Relaxed surfaces of Ti4GaN2 (P63/mmc)

Miller indices refer to the conventional cell with roughly a = 3.0 Å, c = 22.6 Å. A slab's termination, or an adsorbate's site, needn't be the most stable one. Unless it was free, the lattice is the bulk crystal's, which may come from another functional.

A (10-10) slab (8 Ga, 16 N and 32 Ti atoms), relaxed in r2SCAN:
56
Lattice="3.001 0 0 0 22.7698 0 0 0 28.5609" pbc="T T F"
Ga 1.5 5.692 7.538
Ti 0 3.542 8.356
Ti 0 7.843 8.356
N 1.5 2.333 9.001
N 1.5 9.052 9.001
Ti 0 1.3 9.965
Ga 0 5.692 10.013
Ti 0 10.085 9.965
Ti 1.5 3.549 10.819
Ti 1.5 7.836 10.819
Ti 1.5 12.606 10.985
Ti 1.5 21.549 10.985
N 0 13.802 11.646
N 0 20.353 11.646
N 0 2.382 11.693
N 0 9.003 11.693
Ti 1.5 1.169 12.538
Ti 1.5 10.216 12.538
Ga 1.5 5.692 12.581
Ti 1.5 14.889 12.568
Ti 1.5 19.266 12.568
Ti 0 3.51 13.399
Ti 0 7.875 13.399
Ti 0 12.59 13.449
Ga 0 17.077 13.362
Ti 0 21.565 13.449
N 1.5 2.383 14.27
N 1.5 9.002 14.27
N 1.5 13.768 14.291
N 1.5 20.386 14.291
Ti 0 1.205 15.112
Ti 0 10.18 15.112
Ga 0 5.692 15.198
Ti 0 14.895 15.162
Ti 0 19.26 15.162
Ti 1.5 3.504 15.993
Ti 1.5 7.881 15.993
Ti 1.5 12.554 16.023
Ga 1.5 17.077 15.98
Ti 1.5 21.601 16.023
N 0 2.417 16.914
N 0 8.968 16.914
N 0 13.767 16.868
N 0 20.388 16.868
Ti 1.5 1.221 17.576
Ti 1.5 10.164 17.576
Ti 1.5 14.934 17.742
Ti 1.5 19.221 17.742
Ga 0 17.077 18.548
Ti 0 12.685 18.595
Ti 0 21.469 18.595
N 1.5 13.718 19.56
N 1.5 20.437 19.56
Ti 0 14.927 20.205
Ti 0 19.228 20.205
Ga 1.5 17.077 21.023

A (10-18) slab (12 Ga, 24 N and 48 Ti atoms), relaxed in r2SCAN:
84
Lattice="3.001 0 0 0 30.8342 0 0 0 25.9303" pbc="T T F"
Ti 1.5 10.284 7.285
Ga 1.5 13.148 7.41
N 1.5 8.456 7.844
N 1.5 23.477 7.858
Ti 0 22.069 7.979
Ti 0 24.85 8.145
Ti 0 15.513 8.194
N 1.5 16.938 8.206
Ti 1.5 3.267 8.349
Ti 1.5 6.505 8.385
Ti 0 18.305 8.493
N 1.5 1.376 8.757
Ga 1.5 27.147 8.791
Ti 0 8.784 9.152
Ti 1.5 30.295 9.152
Ga 0 11.55 9.269
N 0 6.754 9.72
Ti 1.5 20.354 9.866
N 0 21.832 9.962
Ti 1.5 23.29 10.022
Ti 0 1.628 10.141
Ti 1.5 13.756 10.117
Ti 0 4.711 10.236
N 0 15.185 10.205
Ti 1.5 16.652 10.352
N 0 30.393 10.506
Ga 0 25.531 10.772
Ti 0 28.342 10.872
Ti 1.5 7.052 11.126
Ga 1.5 9.831 11.24
N 1.5 5.061 11.689
Ti 0 18.659 11.728
N 1.5 20.126 11.889
Ti 0 12.033 12.022
Ti 0 21.573 11.966
Ti 1.5 30.606 11.95
N 1.5 13.462 12.143
Ti 1.5 3.051 12.167
Ti 0 14.93 12.267
N 1.5 28.555 12.318
Ga 1.5 23.779 12.731
Ti 1.5 26.555 12.832
Ti 0 5.321 13.098
Ga 0 8.098 13.2
N 0 3.322 13.612
Ti 1.5 16.947 13.663
N 0 18.415 13.787
Ti 0 28.826 13.763
Ti 1.5 19.843 13.908
Ti 0 1.271 13.98
Ti 1.5 10.304 13.964
N 0 11.751 14.041
Ti 1.5 13.218 14.203
N 0 26.816 14.242
Ga 0 22.045 14.69
Ti 0 24.824 14.804
Ti 1.5 3.535 15.058
Ga 1.5 6.346 15.159
N 1.5 1.484 15.424
Ti 0 15.224 15.578
N 1.5 16.692 15.725
Ti 1.5 27.166 15.694
Ti 0 18.12 15.813
Ti 1.5 30.249 15.789
Ti 0 8.587 15.908
N 1.5 10.045 15.968
Ti 0 11.523 16.064
N 1.5 25.122 16.21
Ga 1.5 20.327 16.661
Ti 0 1.582 16.778
Ti 1.5 23.092 16.778
Ga 0 4.73 17.139
N 0 30.5 17.173
Ti 1.5 13.572 17.437
Ti 0 25.372 17.545
Ti 0 28.61 17.581
N 0 14.938 17.724
Ti 1.5 16.364 17.736
Ti 1.5 7.026 17.785
Ti 1.5 9.808 17.952
N 0 8.399 18.073
N 0 23.421 18.086
Ga 0 18.729 18.52
Ti 0 21.593 18.645

A (10-11) slab (8 Ga, 16 N and 32 Ti atoms), relaxed in r2SCAN:
56
Lattice="3.001 0 0 1.5005 22.9176 0 0 0 27.1804" pbc="T T F"
Ga 1.5 5.472 7.481
Ti 3.001 3.256 8.067
Ti 3.001 7.517 8.524
N 1.5 1.983 8.572
N 1.5 8.601 9.321
Ti 3.001 12.431 9.309
Ti 3.001 0.857 9.423
Ga 3.001 5.23 9.958
N 1.5 13.524 10.012
Ti 3.001 21.159 10.187
Ti 3.001 9.665 10.313
Ti 1.5 3.007 10.507
N 1.5 19.904 10.725
Ti 1.5 7.286 11.006
Ti 3.001 14.447 11.077
N 3.001 1.75 11.253
Ti 3.001 18.732 11.534
Ti 1.5 12.027 11.635
Ti 1.5 0.457 11.969
N 3.001 8.376 11.959
Ga 1.5 16.493 12.127
Ga 1.5 4.951 12.491
N 3.001 13.091 12.648
Ti 1.5 20.924 12.644
Ti 1.5 9.436 12.957
Ti 3.001 2.689 13.065
N 3.001 19.669 13.362
Ti 3.001 7.039 13.546
Ti 1.5 14.11 13.634
N 1.5 1.48 13.818
Ti 1.5 18.46 14.115
Ti 3.001 11.714 14.223
Ti 3.001 0.225 14.537
N 1.5 8.058 14.532
Ga 3.001 16.199 14.69
Ga 3.001 4.657 15.054
N 1.5 12.773 15.222
Ti 3.001 20.692 15.211
Ti 3.001 9.122 15.545
Ti 1.5 2.417 15.647
N 1.5 19.399 15.927
Ti 1.5 6.702 16.103
Ti 3.001 13.864 16.175
N 3.001 1.245 16.455
Ti 3.001 18.142 16.673
Ti 1.5 11.485 16.868
Ti 3.001 22.908 16.994
N 3.001 7.625 17.168
Ga 1.5 15.92 17.223
Ti 1.5 20.293 17.757
Ti 1.5 8.718 17.872
N 3.001 12.548 17.86
N 3.001 19.166 18.609
Ti 1.5 13.633 18.657
Ti 1.5 17.894 19.114
Ga 3.001 15.677 19.699

A (10-15) slab (10 Ga, 20 N and 40 Ti atoms), relaxed in r2SCAN:
70
Lattice="3.001 0 0 1.5005 26.2169 0 0 0 25.8789" pbc="T T F"
N 3.001 11.788 7.428
Ti 1.5 4.679 8.308
Ti 3.001 10.113 8.312
Ti 1.5 12.525 8.349
Ga 1.5 15.29 8.28
N 1.5 19.017 8.326
Ti 3.001 20.383 8.353
N 3.001 24.484 8.403
Ti 1.5 25.852 8.45
Ti 3.001 17.618 8.595
Ga 1.5 1.913 8.652
Ti 1.5 23.098 8.713
Ti 3.001 7.069 8.754
N 1.5 10.736 9.534
N 3.001 5.189 9.59
Ga 3.001 14.012 10.361
Ti 3.001 3.352 10.512
Ti 1.5 8.801 10.465
Ti 1.5 19.16 10.497
Ti 3.001 24.592 10.58
N 3.001 17.716 10.652
Ti 3.001 11.297 10.846
N 1.5 23.156 10.759
Ti 1.5 5.766 10.916
Ti 1.5 16.315 10.853
Ti 3.001 21.693 10.88
Ga 3.001 0.659 10.957
N 3.001 9.441 11.789
N 1.5 3.905 11.851
Ti 3.001 7.548 12.697
Ga 1.5 12.7 12.713
Ti 3.001 17.858 12.739
Ti 1.5 2.066 12.779
Ti 1.5 23.281 12.818
N 1.5 16.414 12.905
N 3.001 21.85 12.973
Ti 1.5 9.981 13.1
Ti 3.001 14.983 13.061
Ti 1.5 20.405 13.14
Ti 3.001 4.498 13.182
Ga 3.001 25.564 13.166
N 1.5 8.142 14.028
N 3.001 2.606 14.09
Ga 3.001 11.388 14.921
Ti 3.001 0.75 15.033
Ti 1.5 6.281 14.963
Ti 1.5 16.571 14.999
Ti 3.001 21.948 15.025
N 3.001 15.108 15.119
N 1.5 20.548 15.227
Ti 1.5 13.671 15.298
Ti 1.5 3.246 15.414
Ti 3.001 8.695 15.367
Ti 3.001 19.104 15.381
Ga 1.5 24.252 15.517
N 1.5 1.311 16.345
N 3.001 6.857 16.289
Ti 3.001 4.978 17.125
Ga 1.5 10.133 17.227
Ti 3.001 15.165 17.166
Ti 1.5 20.646 17.283
Ti 3.001 12.412 17.429
N 1.5 13.78 17.475
Ti 1.5 17.881 17.526
Ti 3.001 25.739 17.53
Ti 3.001 1.934 17.567
Ti 1.5 7.368 17.571
N 3.001 19.247 17.553
Ga 3.001 22.973 17.599
N 3.001 0.259 18.451

A (0001) slab (2 Ga, 4 N and 8 Ti atoms), relaxed in r2SCAN:
14
Lattice="3.001 0 0 -1.5005 2.5989 0 0 0 35.0348" pbc="T T F"
Ti 1.5 0.866 7.385
N 0 0 8.511
Ti 0 1.733 9.656
Ga 1.5 0.866 11.827
Ti 0 1.733 13.983
N 0 0 15.131
Ti 1.5 0.866 16.301
Ti 0 1.733 18.734
N 0 0 19.903
Ti 1.5 0.866 21.052
Ga 0 1.733 23.208
Ti 1.5 0.866 25.379
N 0 0 26.524
Ti 0 1.733 27.65

A (20-21) slab (16 Ga, 32 N and 64 Ti atoms), relaxed in r2SCAN:
112
Lattice="3.001 0 0 1.5005 45.6137 0 0 0 29.1871" pbc="T T F"
Ga 1.5 5.579 7.574
Ti 3.001 3.39 8.285
Ti 3.001 7.686 8.497
Ga 1.5 28.328 8.74
N 1.5 2.152 8.871
N 1.5 8.86 9.202
Ti 3.001 26.139 9.43
Ti 3.001 30.424 9.679
Ti 3.001 1.075 9.786
Ga 3.001 5.456 10.046
N 1.5 24.893 9.997
Ti 3.001 9.842 10.219
Ti 3.001 35.376 10.23
N 1.5 31.548 10.422
Ti 1.5 3.277 10.748
Ti 3.001 44.127 10.68
Ti 3.001 23.81 10.904
N 1.5 36.501 10.88
Ti 1.5 7.555 10.958
Ga 3.001 28.208 11.223
N 1.5 42.901 11.283
Ti 1.5 12.306 11.362
Ti 3.001 32.658 11.36
N 3.001 2.072 11.565
Ti 1.5 21.231 11.801
N 3.001 8.674 11.891
Ti 1.5 26.014 11.879
Ti 3.001 37.475 11.9
N 3.001 13.467 12.083
Ti 3.001 41.773 12.149
Ti 1.5 30.316 12.169
Ti 1.5 0.82 12.349
N 3.001 20.003 12.401
Ga 1.5 5.328 12.61
Ti 1.5 35.085 12.573
N 3.001 24.794 12.686
Ti 1.5 9.842 12.795
Ga 1.5 39.568 12.851
Ti 1.5 14.505 13.057
N 3.001 31.452 13.067
Ti 1.5 44.021 13.145
Ti 3.001 3.113 13.325
Ti 1.5 18.871 13.268
Ti 3.001 7.462 13.538
Ti 1.5 23.537 13.467
N 3.001 36.197 13.534
Ti 3.001 12.167 13.823
Ga 1.5 28.055 13.764
N 3.001 42.803 13.926
Ga 3.001 16.648 13.955
Ti 1.5 32.56 14.014
N 1.5 1.944 14.141
Ti 3.001 21.119 14.265
Ti 3.001 25.824 14.448
N 1.5 8.543 14.465
Ti 1.5 37.263 14.47
N 1.5 13.301 14.722
Ti 3.001 30.195 14.717
Ti 1.5 41.634 14.739
Ti 3.001 0.725 14.922
N 1.5 19.9 15.046
Ga 3.001 5.196 15.232
Ti 3.001 34.898 15.173
N 1.5 24.655 15.261
Ti 3.001 9.677 15.364
Ga 3.001 39.403 15.424
Ti 3.001 14.382 15.649
N 1.5 31.261 15.653
Ti 3.001 43.921 15.72
Ti 1.5 2.974 15.919
Ti 3.001 18.732 15.862
Ti 3.001 23.437 16.042
Ti 1.5 7.339 16.13
N 1.5 36.006 16.12
Ga 3.001 27.89 16.336
Ti 1.5 12.002 16.392
N 1.5 42.664 16.501
Ga 1.5 16.516 16.577
Ti 3.001 32.373 16.614
N 3.001 1.842 16.786
Ti 1.5 21.024 16.838
Ti 1.5 25.685 17.038
Ti 3.001 37.142 17.019
N 3.001 8.378 17.104
N 3.001 13.17 17.297
Ti 1.5 29.983 17.288
Ti 3.001 41.444 17.308
Ti 1.5 0.613 17.387
N 3.001 19.773 17.622
Ti 1.5 9.538 17.825
Ti 1.5 34.8 17.827
N 3.001 24.557 17.904
Ga 1.5 39.25 17.964
Ti 1.5 14.289 18.229
N 3.001 30.957 18.307
Ti 1.5 43.648 18.283
Ti 1.5 18.567 18.439
Ti 1.5 23.331 18.507
N 3.001 35.91 18.765
Ti 3.001 12.002 18.968
Ti 1.5 32.082 18.957
Ga 3.001 16.388 19.141
N 3.001 42.565 19.19
Ti 3.001 20.769 19.402
Ti 1.5 37.034 19.508
Ti 1.5 41.319 19.757
N 1.5 12.984 19.985
N 1.5 19.692 20.316
Ga 3.001 39.13 20.447
Ti 3.001 14.158 20.69
Ti 3.001 18.454 20.902
Ga 1.5 16.266 21.613

A (10-16) slab (10 Ga, 20 N and 40 Ti atoms), relaxed in r2SCAN with the first 24 atoms held:
70
Lattice="3.001 0 0 0 27.5975 0 0 0 25.0909" pbc="T T F"
Ti 0 23.659 10.802
N 0 8.424 10.869
Ti 0 20.77 10.924
N 1.5 22.223 10.869
Ti 1.5 1.095 11.099
Ga 1.5 25.931 11.308
Ti 0 6.482 11.639
Ti 0 3.494 11.692
Ga 1.5 11.642 12.023
Ti 1.5 8.881 12.232
Ti 0 16.803 12.407
N 0 1.552 12.462
Ti 0 13.915 12.529
N 1.5 15.35 12.462
Ti 1.5 22.19 12.946
N 1.5 6.956 13.013
N 0 20.754 13.013
Ti 1.5 19.302 13.068
Ti 0 27.224 13.244
Ga 0 24.462 13.452
Ti 1.5 2.025 13.837
Ti 1.5 5.013 13.783
Ga 0 10.174 14.167
Ti 0 7.412 14.376
Ti 0 9.323 7.434
Ti 0 6.369 7.636
Ga 1.5 14.503 7.764
Ti 1.5 11.743 7.885
N 1.5 18.283 8.121
N 0 4.534 8.287
Ti 0 16.867 8.277
Ti 0 19.645 8.265
N 0 23.718 8.623
N 1.5 9.856 8.704
Ti 1.5 22.312 8.828
Ti 1.5 25.083 8.755
Ti 0 2.7 9.005
Ga 0 27.364 9.121
Ti 1.5 7.914 9.494
Ti 1.5 4.98 9.597
Ga 0 13.1 9.828
Ti 0 10.35 10.046
N 1.5 3.023 10.32
N 0 16.805 10.326
Ti 1.5 18.262 10.293
Ti 1.5 15.381 10.403
N 1.5 0.055 14.594
N 0 13.9 14.593
Ti 1.5 15.372 14.577
Ti 1.5 12.449 14.668
Ti 0 20.729 15.063
N 0 5.46 15.177
Ti 0 17.86 15.192
N 1.5 19.308 15.15
Ti 1.5 25.71 15.403
Ga 1.5 22.988 15.63
Ti 0 0.434 15.884
Ti 0 3.562 16.142
Ga 1.5 8.801 16.297
Ti 1.5 5.923 16.454
Ti 0 13.82 16.637
Ti 0 11.054 16.712
N 0 26.186 16.672
N 1.5 12.419 16.847
N 1.5 4.201 17.169
Ti 1.5 16.489 17.225
Ti 1.5 19.276 17.207
N 0 17.855 17.364
Ti 0 24.455 17.465
Ga 0 21.663 17.685

A (10-16) slab (10 Ga, 20 N and 40 Ti atoms), relaxed in r2SCAN:
70
Lattice="3.001 0 0 0 27.5975 0 0 0 25.004" pbc="T T F"
N 0 14.078 7.239
N 1.5 0.127 7.688
Ti 0 1.523 7.785
Ti 1.5 6.749 7.92
Ti 0 12.353 8.045
Ti 0 26.349 8.007
Ga 1.5 3.858 8.108
Ti 1.5 14.781 8.185
Ga 1.5 17.68 8.242
Ti 0 9.151 8.455
N 1.5 21.503 8.63
Ti 0 20.089 8.769
Ti 0 22.892 8.796
N 0 7.212 9.206
N 1.5 12.917 9.282
Ti 1.5 0.246 9.858
Ti 0 5.302 10.015
N 0 26.419 10.02
Ti 1.5 10.912 10.117
Ti 1.5 24.953 10.098
Ga 0 16.22 10.22
Ga 0 2.55 10.31
Ti 1.5 7.721 10.563
Ti 0 13.412 10.619
N 0 19.967 10.796
Ti 1.5 21.445 10.803
Ti 1.5 18.544 10.861
N 1.5 5.784 11.38
N 0 11.495 11.464
Ti 0 26.423 12.05
Ti 0 23.491 12.131
N 1.5 24.98 12.13
Ti 1.5 3.881 12.202
Ti 0 9.553 12.268
Ga 1.5 1.119 12.473
Ga 1.5 14.731 12.531
Ti 0 6.297 12.736
Ti 1.5 11.968 12.802
N 1.5 18.467 12.874
Ti 0 19.956 12.873
Ti 0 17.024 12.954
N 0 4.355 13.54
N 1.5 10.065 13.624
Ti 1.5 24.903 14.143
Ti 1.5 22.002 14.201
N 0 23.48 14.208
Ti 0 2.438 14.385
Ti 1.5 8.129 14.441
Ga 0 13.3 14.694
Ga 0 27.228 14.784
Ti 1.5 4.938 14.887
Ti 1.5 18.495 14.906
Ti 0 10.547 14.989
N 0 17.028 14.984
Ti 1.5 15.604 15.146
N 1.5 2.932 15.722
N 0 8.638 15.798
Ti 0 20.555 16.208
Ti 0 23.358 16.235
N 1.5 21.944 16.374
Ti 0 6.698 16.549
Ti 1.5 1.069 16.819
Ga 1.5 25.767 16.762
Ga 1.5 11.991 16.896
Ti 0 3.497 16.959
Ti 0 17.098 16.997
Ti 1.5 9.1 17.084
Ti 0 14.326 17.219
N 1.5 15.723 17.316
N 0 1.772 17.765

A (1 0 -1 12) slab (14 Ga, 28 N and 56 Ti atoms), relaxed in r2SCAN:
98
Lattice="3.001 0 0 0 38.6147 0 0 0 25.5042" pbc="T T F"
Ti 1.5 38.372 7.536
Ti 0 22.717 7.613
N 0 1.152 7.757
N 0 20.812 7.825
Ga 1.5 7.058 7.856
Ti 0 18.844 7.957
Ti 0 29.82 8.056
Ga 0 25.467 8.235
Ti 1.5 2.4 8.314
N 1.5 31.194 8.315
Ti 1.5 9.681 8.835
N 1.5 11.636 8.882
Ti 1.5 13.552 8.861
Ti 0 32.468 8.869
Ti 0 36.123 9.006
Ga 0 4.619 9.162
Ti 1.5 20.86 9.182
N 1.5 18.75 9.299
Ti 1.5 27.63 9.445
N 1.5 37.548 9.361
Ti 1.5 16.623 9.469
Ti 0 0.354 9.782
Ga 1.5 23.548 9.794
N 0 29.012 9.876
Ti 0 7.342 10.097
N 0 9.445 10.176
Ti 0 11.557 10.285
Ti 1.5 30.424 10.354
Ti 1.5 34.114 10.634
Ti 0 18.75 10.729
N 0 16.673 10.883
Ga 1.5 2.396 10.976
Ti 0 14.571 11.017
Ti 0 25.543 11.015
N 0 35.542 10.98
Ti 1.5 36.926 11.314
Ga 0 21.448 11.427
N 1.5 26.931 11.391
Ti 1.5 5.143 11.538
N 1.5 7.232 11.519
Ti 1.5 9.327 11.624
Ti 0 28.331 11.824
Ti 0 32.074 12.13
Ti 1.5 16.683 12.327
Ga 0 0.336 12.524
Ti 1.5 12.565 12.532
N 1.5 14.63 12.514
Ti 1.5 23.464 12.578
N 1.5 33.477 12.574
N 0 24.861 12.93
Ti 0 34.874 12.926
N 0 5.094 12.99
Ti 0 7.158 12.973
Ga 1.5 19.388 12.981
Ti 0 3.041 13.177
Ti 1.5 26.264 13.374
Ti 1.5 30.007 13.68
Ti 0 10.396 13.88
N 0 12.491 13.985
Ti 0 14.581 13.967
N 0 31.407 14.114
Ga 1.5 36.89 14.077
Ti 0 21.412 14.19
Ti 1.5 5.152 14.487
Ga 0 17.328 14.528
N 1.5 22.797 14.524
Ti 1.5 32.795 14.489
N 1.5 3.051 14.621
Ti 1.5 0.973 14.775
Ti 0 24.225 14.871
Ti 1.5 8.167 15.219
Ti 0 27.915 15.151
N 1.5 10.279 15.329
Ti 1.5 12.382 15.407
N 1.5 29.326 15.628
Ti 1.5 19.37 15.723
Ga 0 34.79 15.71
Ti 0 3.101 16.035
N 0 20.79 16.144
Ti 0 30.708 16.059
N 0 0.973 16.205
Ga 1.5 15.105 16.343
Ti 0 37.478 16.322
Ti 1.5 22.215 16.498
Ti 0 6.172 16.643
N 0 8.087 16.623
Ti 1.5 25.871 16.635
Ti 0 10.042 16.669
Ti 0 17.324 17.19
N 0 27.145 17.189
Ga 1.5 32.871 17.269
Ti 1.5 28.518 17.448
Ti 1.5 0.879 17.547
Ga 0 12.666 17.648
N 1.5 18.572 17.747
N 1.5 37.526 17.68
Ti 1.5 35.621 17.891
Ti 0 19.966 17.968

A (10-17) slab (12 Ga, 24 N and 48 Ti atoms), relaxed in r2SCAN with the first 32 atoms held:
84
Lattice="3.001 0 0 1.5005 29.145 0 0 0 26.5442" pbc="T T F"
Ti 3.001 12.009 11.072
Ti 3.001 26.311 11.411
Ti 1.5 0.056 11.502
N 3.001 7.031 11.531
N 1.5 27.764 11.463
Ti 1.5 14.358 11.84
Ga 1.5 17.127 11.835
Ga 3.001 2.284 12.174
Ti 3.001 5.054 12.169
N 1.5 12.38 12.478
Ti 3.001 19.356 12.507
N 1.5 20.793 12.546
Ti 3.001 22.245 12.598
Ti 1.5 7.403 12.937
Ti 1.5 10.386 13.103
Ti 1.5 24.689 13.441
N 3.001 26.142 13.493
Ti 1.5 27.578 13.532
N 1.5 5.409 13.561
Ti 3.001 12.735 13.871
Ga 3.001 15.505 13.866
Ga 1.5 0.662 14.204
Ti 1.5 3.431 14.199
N 3.001 10.758 14.509
Ti 1.5 17.734 14.538
N 3.001 19.17 14.577
Ti 1.5 20.623 14.629
Ti 3.001 5.78 14.967
Ti 3.001 8.764 15.133
Ti 3.001 23.066 15.472
N 1.5 24.519 15.524
Ti 3.001 25.956 15.563
N 3.001 1.751 7.312
Ti 1.5 0.364 7.475
Ti 1.5 3.13 7.539
N 3.001 10.064 7.591
Ti 1.5 17.443 7.839
Ga 1.5 20.262 7.822
Ga 3.001 5.371 8.111
Ti 3.001 8.295 8.183
N 1.5 24.049 8.415
N 1.5 15.656 8.499
Ti 3.001 22.617 8.478
Ti 3.001 25.422 8.588
Ti 1.5 10.632 8.657
Ti 1.5 13.755 9.143
Ti 1.5 27.889 9.442
N 1.5 0.195 9.465
Ti 3.001 1.656 9.484
N 1.5 8.664 9.485
Ti 3.001 16.034 9.801
Ga 3.001 18.774 9.773
Ti 1.5 6.646 10.123
Ga 1.5 3.896 10.163
N 3.001 14.033 10.46
Ti 1.5 20.992 10.504
N 3.001 22.431 10.521
Ti 1.5 23.889 10.584
Ti 3.001 9.024 10.917
N 3.001 3.764 15.564
Ti 1.5 11.103 15.937
Ga 1.5 13.863 15.89
Ti 3.001 1.793 16.264
Ga 1.5 28.183 16.289
N 1.5 9.126 16.547
Ti 3.001 16.112 16.553
N 1.5 17.576 16.574
Ti 3.001 19.029 16.601
Ti 1.5 4.179 16.989
Ti 1.5 7.122 17.111
Ti 1.5 21.505 17.447
N 1.5 2.187 17.637
N 3.001 22.874 17.633
Ti 1.5 24.303 17.568
Ti 3.001 9.35 17.885
Ga 3.001 12.347 17.975
Ti 1.5 0.249 18.321
Ga 3.001 26.627 18.256
N 3.001 7.466 18.451
Ti 1.5 14.618 18.503
Ti 1.5 17.386 18.563
N 3.001 15.994 18.725
Ti 3.001 2.627 18.945
Ti 3.001 5.584 18.956

A (10-19) slab (12 Ga, 24 N and 48 Ti atoms), relaxed in r2SCAN with the first 30 atoms held:
84
Lattice="3.001 0 0 1.5005 32.6431 0 0 0 25.4975" pbc="T T F"
Ti 1.5 6.099 10.896
Ti 3.001 29.147 10.976
Ti 3.001 22.11 11.198
N 1.5 30.582 11.208
N 1.5 23.53 11.416
Ti 3.001 32.003 11.425
Ti 3.001 24.966 11.648
Ti 3.001 15.371 11.728
Ti 3.001 8.334 11.95
N 3.001 13.33 12.114
Ga 3.001 18.12 12.067
N 3.001 6.278 12.322
Ga 3.001 1.488 12.369
Ti 3.001 11.274 12.486
Ti 3.001 4.236 12.709
Ti 1.5 27.285 12.789
Ti 1.5 20.247 13.011
N 3.001 28.72 13.021
N 3.001 21.668 13.229
Ti 1.5 30.141 13.238
Ti 1.5 13.509 13.54
Ti 1.5 23.103 13.461
Ti 1.5 6.471 13.763
N 1.5 11.467 13.927
Ga 1.5 16.257 13.88
N 1.5 4.415 14.135
Ga 3.001 32.269 14.182
Ti 1.5 9.411 14.299
Ti 1.5 2.374 14.522
Ti 3.001 25.423 14.601
Ti 1.5 0.2 7.476
N 3.001 1.601 7.487
Ti 3.001 25.888 7.685
N 1.5 27.303 7.756
Ti 1.5 2.94 7.881
Ti 3.001 18.892 8.135
Ti 3.001 28.653 8.083
Ti 3.001 11.944 8.533
Ga 3.001 21.687 8.454
N 3.001 17.033 8.567
Ga 3.001 5.124 8.708
N 3.001 10.021 8.809
Ti 3.001 15.042 8.941
Ti 3.001 8.077 9.153
Ti 1.5 30.974 9.221
Ti 1.5 23.971 9.368
N 3.001 32.412 9.426
Ti 3.001 1.22 9.628
N 3.001 25.403 9.624
Ti 1.5 17.25 9.893
Ti 1.5 26.843 9.889
Ti 1.5 10.197 10.183
Ga 1.5 19.98 10.224
N 1.5 15.186 10.297
N 1.5 8.141 10.51
Ga 1.5 3.363 10.571
Ti 1.5 13.113 10.643
Ti 3.001 18.396 14.819
N 1.5 26.854 14.835
N 1.5 19.845 15.015
Ti 3.001 28.28 15.026
Ti 3.001 21.276 15.215
Ti 3.001 11.644 15.363
Ti 3.001 4.624 15.604
N 3.001 9.597 15.744
Ga 3.001 14.412 15.842
N 3.001 2.55 15.948
Ga 1.5 30.402 16.024
Ti 3.001 7.537 16.065
Ti 3.001 0.484 16.35
Ti 1.5 23.641 16.368
Ti 1.5 16.659 16.553
N 3.001 24.98 16.725
Ti 1.5 26.409 16.842
N 3.001 17.984 16.954
Ti 1.5 19.385 16.965
Ti 1.5 9.638 17.117
Ti 1.5 2.689 17.306
N 1.5 7.69 17.437
Ga 1.5 12.365 17.515
N 1.5 0.706 17.679
Ti 1.5 5.777 17.721
Ga 3.001 28.679 17.774
Ti 3.001 31.492 18.111

A (1 0 -1 10) slab (12 Ga, 24 N and 48 Ti atoms), relaxed in r2SCAN:
84
Lattice="3.001 0 0 0 34.5529 0 0 0 24.0092" pbc="T T F"
Ti 1.5 12.332 7.248
Ga 1.5 26.14 7.346
N 0 13.722 7.383
Ti 1.5 5.135 7.45
Ga 1.5 7.965 7.81
Ti 1.5 15.038 7.829
Ti 1.5 18.651 7.762
N 0 20.066 7.769
Ti 1.5 32.705 7.831
N 1.5 3.271 7.861
N 1.5 30.792 8.003
Ti 1.5 28.842 8.118
Ti 1.5 1.274 8.216
Ti 1.5 21.401 8.187
Ti 0 10.265 8.813
Ga 0 23.716 8.873
N 1.5 11.682 9.126
Ti 0 3.469 9.191
Ti 0 30.835 9.405
Ga 0 6.21 9.532
Ti 0 13.132 9.483
Ti 0 16.769 9.497
Ti 0 26.601 9.547
N 0 28.714 9.47
N 0 1.405 9.576
N 1.5 18.218 9.731
Ti 0 19.647 9.897
Ti 0 33.885 9.888
Ti 1.5 8.326 10.563
N 0 9.743 10.811
Ga 1.5 21.785 10.847
Ti 1.5 28.714 10.919
Ti 1.5 1.55 11.009
N 1.5 26.62 10.98
Ti 1.5 11.178 11.126
Ti 1.5 14.881 11.164
Ti 1.5 24.544 11.176
Ga 1.5 4.269 11.383
N 1.5 34.076 11.379
N 0 16.318 11.482
Ti 1.5 32.027 11.572
Ti 1.5 17.741 11.699
Ti 0 6.405 12.31
Ti 0 26.672 12.437
N 1.5 7.828 12.528
Ga 0 19.877 12.627
N 0 24.622 12.631
Ti 0 9.264 12.845
Ti 0 34.155 12.833
Ti 0 12.967 12.883
Ti 0 22.595 13
N 0 32.079 13.029
Ti 0 29.984 13.091
Ga 0 2.36 13.162
N 1.5 14.403 13.199
Ti 0 15.82 13.446
Ti 1.5 4.498 14.112
Ti 1.5 24.813 14.121
N 0 5.927 14.278
N 1.5 22.741 14.433
Ti 1.5 7.376 14.512
Ti 1.5 11.014 14.526
Ga 1.5 17.936 14.477
N 1.5 29.984 14.539
Ti 1.5 32.097 14.462
Ti 1.5 27.863 14.604
Ti 1.5 20.677 14.819
N 0 12.463 14.883
Ga 1.5 0.43 15.136
Ti 1.5 13.881 15.196
Ti 0 2.745 15.822
Ti 0 22.871 15.794
Ti 0 29.856 15.891
N 0 27.907 16.006
N 0 20.874 16.148
N 1.5 4.079 16.24
Ti 0 5.494 16.247
Ti 0 9.107 16.18
Ga 0 16.18 16.199
Ti 0 25.993 16.178
N 1.5 10.424 16.626
Ti 0 19.01 16.559
Ga 0 32.559 16.664
Ti 0 11.814 16.761
